Relaxed point defects in SrAl2Te4 (I422)

Each is one defect in a periodic cell, named by the atoms that it adds and removes. Nearby atoms may have rearranged, and its site needn't be the most stable one. Unless it was free, the lattice is the bulk crystal's, which may come from another functional.

Sb in place of one Te atom (Al16SbSr8Te31, charge +1), relaxed in r2SCAN:
56
Lattice="0 0 13.4299 8.4021 -8.4021 6.715 8.4021 8.4021 6.715" pbc="T T T"
Sr 4.257 4.148 3.421
Te 2.806 -1.487 5.048
Te 5.672 1.418 4.984
Al 4.24 -0.008 6.653
Sr 8.377 -8.32 6.756
Al 7.253 -3.485 7.248
Te 5.767 -1.383 8.361
Te 2.859 1.391 8.418
Te 6.974 2.778 8.368
Te 9.841 5.659 8.387
Te 6.678 -5.7 8.467
Al 8.509 -4.451 9.933
Al 4.22 -0.006 10.144
Al 8.414 4.195 10.055
Sr 4.258 4.253 10.081
Te 7.163 -2.841 11.623
Te 11.188 -1.503 11.739
Te 5.67 1.436 11.745
Te 14.038 1.415 11.707
Te 9.845 2.743 11.718
Te 9.884 -5.754 11.757
Te 2.739 -1.407 11.754
Te 6.997 5.63 11.754
Al 8.482 -4.258 13.443
Al 4.208 0.02 13.419
Sr 8.451 -0.031 13.419
Al 12.601 -0.007 13.405
Al 8.441 4.183 13.418
Sr 8.415 8.349 13.466
Te 5.646 -1.487 14.994
Te 9.888 -2.79 15.142
Te 14.082 -1.386 15.093
Te 11.164 1.446 15.073
Te 6.996 2.761 15.101
Te 9.882 5.625 15.094
Te 2.794 1.372 15.173
Te 7.149 -5.661 15.263
Al 4.26 -0.098 16.769
Al 12.653 0.079 16.756
Al 8.41 4.228 16.766
Al 8.482 -4.094 16.971
Sr 12.577 4.169 16.95
Te 6.747 -2.637 18.294
Te 11.175 -1.368 18.362
Te 9.849 2.803 18.456
Te 6.992 5.668 18.455
Te 14.035 1.444 18.558
Te 9.903 -5.166 19.008
Sr 8.448 0.083 19.925
Al 12.578 -0.048 20.147
Al 8.404 4.233 20.143
Sb 9.853 -3.199 21.237
Te 14.004 -1.513 21.799
Te 11.103 1.324 21.836
Sr 12.56 4.125 23.396
Al 12.612 -0.063 23.491

Sb in place of one Te atom (Al16SbSr8Te31, charge +3), relaxed in r2SCAN:
56
Lattice="0 0 13.4299 8.4021 -8.4021 6.715 8.4021 8.4021 6.715" pbc="T T T"
Sr 4.163 -4.159 3.404
Al 4.208 0.076 3.372
Sr 4.292 4.207 3.653
Te 2.771 -1.384 5.022
Te 5.602 1.492 5.088
Sr 8.28 0.233 6.693
Al 4.207 -0.026 6.752
Sr 8.388 8.329 6.762
Te 6.969 -5.616 8.267
Te 5.696 -1.428 8.421
Te 2.789 1.406 8.436
Te 7.002 2.817 8.415
Te 9.852 5.688 8.425
Sr 4.314 4.139 9.897
Al 4.247 0.003 10.107
Al 12.537 0.011 10.096
Al 8.412 4.266 10.117
Al 7.733 -5.043 10.65
Te 11.074 -1.437 11.721
Te 14.031 1.412 11.746
Te 6.917 -2.88 11.774
Te 2.74 -1.374 11.775
Te 5.652 1.466 11.769
Te 9.822 2.815 11.798
Te 6.913 5.673 11.767
Te 9.833 -5.753 11.898
Al 12.563 -0.025 13.393
Al 4.184 0.06 13.43
Al 8.337 4.226 13.45
Al 8.406 -4.198 13.53
Sr 8.381 0.093 13.473
Sr 8.421 8.332 13.546
Te 9.876 -2.683 15.081
Te 14.038 -1.478 15.059
Te 5.607 -1.366 15.121
Te 2.711 1.543 15.1
Te 9.801 5.661 15.11
Te 7 -5.617 15.249
Te 11.193 1.41 15.152
Te 6.907 2.809 15.15
Al 12.714 -0.009 16.717
Al 8.377 -3.977 16.761
Al 8.383 4.223 16.793
Sr 12.464 4.308 16.774
Te 9.868 -5.605 18.327
Te 6.999 -2.635 18.53
Te 11.015 -1.263 18.525
Te 14.048 1.459 18.451
Te 9.84 2.812 18.473
Te 6.994 5.691 18.484
Al 8.413 -4.102 20.138
Sb 11.154 -3.777 20.191
Al 12.545 0.127 20.243
Al 8.432 4.261 20.167
Te 13.883 -1.478 21.803
Te 11.092 1.492 21.889

Sb in place of one Te atom (Al16SbSr8Te31, charge +2, atomic moments summing to 0.5 μB), relaxed in r2SCAN:
56
Lattice="0 0 13.4299 8.4021 -8.4021 6.715 8.4021 8.4021 6.715" pbc="T T T"
Al 4.212 -0.063 3.404
Sr 4.241 4.136 3.483
Te 2.797 -1.477 5.107
Te 5.591 1.456 5.059
Al 8.389 4.261 6.725
Al 8.352 -4.051 6.798
Al 4.22 -0.02 6.774
Sr 8.367 8.319 6.763
Te 6.914 -5.618 8.298
Te 5.735 -1.399 8.439
Te 6.944 2.823 8.396
Te 9.833 5.669 8.412
Te 2.809 1.421 8.464
Sr 4.084 -4.061 10.03
Al 4.259 0.008 10.127
Al 12.554 0.013 10.062
Sr 4.278 4.232 10.059
Sr 12.579 4.208 10.102
Al 8.375 4.256 10.081
Al 7.7 -5.087 10.687
Te 11.097 -1.435 11.7
Te 14.05 1.419 11.705
Te 9.793 2.805 11.744
Te 6.976 -2.855 11.768
Te 2.752 -1.402 11.769
Te 5.636 1.454 11.825
Te 6.935 5.693 11.762
Te 9.85 -5.756 11.894
Al 12.57 0.01 13.359
Al 8.353 4.228 13.43
Al 8.44 -4.187 13.537
Al 4.187 -0.009 13.475
Sr 8.405 0.076 13.465
Sr 8.438 8.354 13.554
Te 11.188 1.547 15.015
Te 9.903 -2.701 15.117
Te 5.649 -1.447 15.125
Te 14.014 -1.392 15.072
Te 6.929 2.796 15.13
Te 9.784 5.674 15.113
Te 2.688 1.334 15.198
Te 7.051 -5.625 15.251
Al 12.653 0.159 16.653
Al 8.44 -4.036 16.823
Al 8.352 4.247 16.793
Te 11.115 -1.151 18.368
Te 14.051 1.554 18.427
Te 9.881 -5.628 18.48
Te 6.998 -2.651 18.511
Te 9.829 2.847 18.453
Te 6.927 5.673 18.477
Sr 8.332 0.227 20.023
Al 12.567 0.102 20.173
Sb 10.982 -3.756 20.438
Te 13.93 -1.444 21.779
Te 11.117 1.479 21.835

Sb in place of one Te atom (Al42SbSr21Te83, charge -1), relaxed in r2SCAN:
147
Lattice="4.2011 -4.2011 -16.7874 -16.8043 0 -6.715 -8.4021 16.8043 0" pbc="T T T"
Sr -12.614 -4.143 -23.488
Te -9.844 -2.785 -21.83
Te -14.025 -1.42 -21.822
Te -15.393 2.758 -21.82
Te -14.037 6.953 -21.82
Te -19.575 9.837 -21.822
Sr -8.506 0.032 -20.217
Al -12.534 0.105 -20.219
Al -16.812 12.596 -20.15
Al -16.818 4.196 -20.147
Sr -16.804 8.399 -20.147
Al -12.609 8.394 -20.146
Te -6.98 -2.767 -18.476
Te -11.212 -1.456 -18.474
Te -2.783 -1.435 -18.471
Te -5.656 1.431 -18.469
Te -9.851 2.787 -18.466
Te -15.385 5.632 -18.466
Te -6.965 5.632 -18.464
Te -11.173 6.965 -18.465
Te -14.039 9.835 -18.466
Te -18.242 11.161 -18.464
Te -9.842 11.165 -18.468
Te -14.054 1.435 -18.448
Al -12.617 -0.012 -16.81
Al -4.217 0.004 -16.792
Al -16.815 4.193 -16.787
Sr -12.614 4.173 -16.811
Al -8.411 4.202 -16.789
Sr -4.21 4.191 -16.796
Al -0.008 4.195 -16.785
Al -12.606 8.399 -16.788
Al -4.203 8.404 -16.786
Sr -21.003 12.627 -16.808
Al -16.806 12.605 -16.794
Sr -12.615 12.606 -16.795
Al -8.408 12.605 -16.788
Te -1.442 -2.766 -15.112
Te -14.047 -1.438 -15.104
Te -5.646 -1.437 -15.109
Te -11.168 1.419 -15.12
Te -2.772 1.425 -15.11
Te -15.38 2.762 -15.108
Te -6.976 2.764 -15.106
Te -18.243 5.632 -15.104
Te -9.837 5.642 -15.104
Te -1.443 5.64 -15.11
Te -14.038 6.963 -15.109
Te -5.639 6.966 -15.109
Te -19.573 9.836 -15.109
Te -11.175 9.841 -15.114
Te -15.376 11.166 -15.109
Te -6.975 11.166 -15.111
Te -18.238 14.036 -15.108
Al -12.604 -0.005 -13.439
Sr -8.416 -0.004 -13.438
Al -4.205 -0.007 -13.431
Sr 0.053 -0.011 -13.444
Al -16.809 4.194 -13.422
Al -8.408 4.201 -13.43
Sr -16.802 8.394 -13.42
Al -12.604 8.401 -13.433
Sr -8.408 8.404 -13.432
Al -4.204 8.401 -13.431
Al -16.81 12.6 -13.429
Al -8.405 12.606 -13.434
Te 1.431 -2.77 -11.755
Te -11.175 -1.446 -11.756
Te -2.773 -1.444 -11.752
Te -14.035 1.429 -11.757
Te -5.645 1.426 -11.752
Te -9.844 2.765 -11.752
Te -1.448 2.762 -11.75
Te -11.168 6.967 -11.759
Te -2.774 6.963 -11.75
Te -14.036 9.836 -11.756
Te -5.64 9.836 -11.753
Te -9.842 11.17 -11.755
Te -15.387 5.633 -11.744
Te -6.967 5.63 -11.749
Te -19.574 6.969 -11.749
Te -18.241 11.163 -11.749
Te -15.377 14.031 -11.747
Al -12.61 -0.011 -10.076
Al -4.208 -0.01 -10.075
Al -16.821 4.19 -10.052
Al -8.409 4.199 -10.073
Sr -4.202 4.196 -10.071
Al -12.604 8.395 -10.073
Al -4.204 8.403 -10.073
Sr -21.003 12.593 -10.061
Al -16.801 12.588 -10.066
Sr -12.608 12.589 -10.061
Al -8.403 12.604 -10.078
Sr -12.633 4.19 -10.046
Te -11.168 1.416 -8.398
Te -2.776 1.425 -8.396
Te -15.376 2.752 -8.413
Te -6.973 2.765 -8.396
Te -18.261 5.597 -8.387
Te -9.839 5.636 -8.396
Te -14.02 6.958 -8.396
Te -5.639 6.967 -8.396
Te -19.57 9.826 -8.387
Te -11.168 9.833 -8.398
Te -15.373 11.148 -8.393
Te -6.967 11.172 -8.397
Te -18.239 14.024 -8.39
Te -9.838 14.037 -8.396
Te -22.444 15.36 -8.397
Te -14.044 15.362 -8.392
Al -12.609 -0.012 -6.715
Sr -8.41 -0.005 -6.708
Al -4.208 -0.005 -6.714
Sr 0.004 0.001 -6.713
Al -8.412 4.197 -6.715
Al -12.6 8.391 -6.708
Sr -8.407 8.409 -6.71
Al -4.202 8.4 -6.714
Al -16.804 12.582 -6.714
Al -8.4 12.606 -6.716
Al -16.704 4.273 -6.641
Sr -16.774 8.303 -6.64
Te -5.641 1.433 -5.038
Te -9.856 2.768 -5.043
Te -1.439 2.754 -5.04
Te -6.977 5.63 -5.037
Sb -15.265 5.745 -5.036
Te -11.135 6.996 -5.028
Te -5.636 9.836 -5.036
Te -14.008 9.874 -5.045
Te -9.834 11.176 -5.038
Te -15.374 14.028 -5.038
Te -6.965 14.038 -5.036
Te -19.569 15.359 -5.039
Te -11.173 15.368 -5.036
Al -4.205 0 -3.356
Al -8.424 4.201 -3.361
Al -12.616 8.406 -3.365
Al -4.2 8.403 -3.351
Sr -12.598 12.598 -3.355
Al -8.402 12.607 -3.357
Sr -4.187 4.205 -3.337
Te -2.781 1.439 -1.678
Te -5.647 6.968 -1.683
Te -6.974 11.164 -1.677
Te -9.832 14.045 -1.677

Sb in place of one Te atom (Al42SbSr21Te83, atomic moments summing to 0.4 μB), relaxed in r2SCAN:
147
Lattice="4.2011 -4.2011 -16.7874 -16.8043 0 -6.715 -8.4021 16.8043 0" pbc="T T T"
Te -9.834 -2.741 -21.812
Te -14.082 -1.479 -21.823
Te -15.348 2.767 -21.835
Te -14.037 6.965 -21.836
Te -19.571 9.839 -21.824
Al -12.515 -0.117 -20.199
Al -16.785 4.199 -20.148
Al -8.417 4.186 -20.148
Sr -16.8 8.399 -20.148
Al -12.606 8.394 -20.15
Al -16.809 12.611 -20.137
Sr -8.39 -0.003 -20.034
Te -6.96 -2.779 -18.451
Te -2.773 -1.439 -18.465
Te -13.946 1.419 -18.54
Te -5.624 1.446 -18.457
Te -9.839 2.757 -18.45
Te -15.36 5.634 -18.463
Te -6.974 5.625 -18.476
Te -11.173 6.959 -18.467
Te -14.038 9.834 -18.471
Te -18.238 11.161 -18.467
Te -9.835 11.164 -18.464
Te -11.152 -1.511 -18.433
Sr 4.188 -4.177 -16.785
Al -12.583 -0.015 -16.804
Al -4.194 0.001 -16.78
Al -16.801 4.203 -16.789
Sr -12.6 4.191 -16.787
Al -8.402 4.203 -16.782
Sr -4.199 4.206 -16.781
Al -12.606 8.398 -16.79
Al -4.203 8.403 -16.787
Sr -21.012 12.588 -16.771
Al -16.812 12.597 -16.78
Sr -12.598 12.595 -16.78
Al -8.4 12.602 -16.788
Te -1.44 -2.773 -15.108
Te -14.044 -1.418 -15.118
Te -5.631 -1.433 -15.104
Te -11.164 1.423 -15.109
Te -2.757 1.431 -15.101
Te -15.365 2.758 -15.122
Te -6.966 2.767 -15.104
Te -18.238 5.634 -15.108
Te -9.837 5.639 -15.107
Te -1.42 5.629 -15.113
Te -14.041 6.964 -15.111
Te -5.636 6.964 -15.11
Te -19.574 9.833 -15.113
Te -11.169 9.831 -15.112
Te -15.371 11.162 -15.109
Te -6.975 11.158 -15.107
Te -18.236 14.031 -15.092
Al -12.611 0.005 -13.428
Sr -8.399 0 -13.427
Al -4.199 0.001 -13.424
Sr 0.027 -0.012 -13.428
Al -16.802 4.192 -13.433
Al -8.407 4.199 -13.428
Sr -16.806 8.402 -13.429
Al -12.605 8.398 -13.434
Sr -8.405 8.399 -13.43
Al -4.201 8.401 -13.432
Al -16.798 12.597 -13.425
Al -8.4 12.604 -13.429
Te -11.175 -1.436 -11.754
Te -1.411 2.754 -11.755
Te -15.383 5.637 -11.752
Te -6.97 5.632 -11.751
Te -19.585 6.968 -11.763
Te -11.168 6.964 -11.758
Te -2.769 6.961 -11.756
Te -14.035 9.839 -11.757
Te -5.639 9.831 -11.752
Te -9.841 11.168 -11.755
Te -15.366 14.04 -11.754
Te 1.433 -2.771 -11.742
Te -2.762 -1.433 -11.747
Te -14.047 1.442 -11.739
Te -5.636 1.436 -11.746
Te -9.838 2.762 -11.748
Te -18.242 11.168 -11.748
Al -12.601 0.006 -10.072
Al -4.201 -0.001 -10.069
Al -16.823 4.22 -10.057
Sr -12.613 4.204 -10.072
Al -8.407 4.201 -10.07
Sr -4.201 4.199 -10.07
Al -12.6 8.402 -10.08
Al -4.204 8.395 -10.075
Sr -21.012 12.609 -10.077
Al -16.808 12.613 -10.078
Sr -12.597 12.604 -10.077
Al -8.404 12.598 -10.072
Te -11.171 1.447 -8.396
Te -2.766 1.434 -8.389
Te -6.976 2.768 -8.387
Te -9.845 5.635 -8.394
Te -18.315 5.655 -8.429
Te -14.043 6.965 -8.411
Te -5.645 6.966 -8.397
Te -19.581 9.847 -8.411
Te -11.177 9.83 -8.388
Te -15.367 11.179 -8.404
Te -6.976 11.158 -8.391
Te -18.244 14.044 -8.396
Te -9.835 14.039 -8.395
Te -22.454 15.397 -8.389
Te -14.036 15.364 -8.392
Te -15.392 2.853 -8.323
Sr -16.807 8.415 -6.823
Al -12.607 0.022 -6.712
Sr -8.408 0.002 -6.71
Al -4.203 -0.003 -6.715
Sr 0.001 0 -6.714
Al -8.417 4.199 -6.71
Al -16.922 4.289 -6.662
Al -20.995 8.4 -6.723
Al -12.618 8.39 -6.714
Sr -8.413 8.397 -6.712
Al -4.211 8.403 -6.721
Al -16.806 12.607 -6.72
Al -8.407 12.6 -6.715
Te -5.641 1.43 -5.039
Te -9.849 2.768 -5.027
Te -1.419 2.756 -5.028
Te -6.976 5.634 -5.036
Sb -15.32 5.69 -5.038
Te -11.185 6.95 -5.037
Te -14.052 9.825 -5.037
Te -5.645 9.833 -5.037
Te -9.844 11.167 -5.036
Te -15.373 14.037 -5.036
Te -6.971 14.035 -5.037
Te -19.587 15.377 -5.036
Te -11.169 15.366 -5.039
Al -4.205 -0.005 -3.36
Al -8.407 4.199 -3.354
Sr -4.216 4.194 -3.371
Al -4.211 8.397 -3.363
Sr -12.608 12.598 -3.357
Al -8.408 12.602 -3.356
Te -2.775 1.434 -1.689
Te -5.645 6.972 -1.675
Te -6.968 11.17 -1.677
Te -9.839 14.038 -1.675
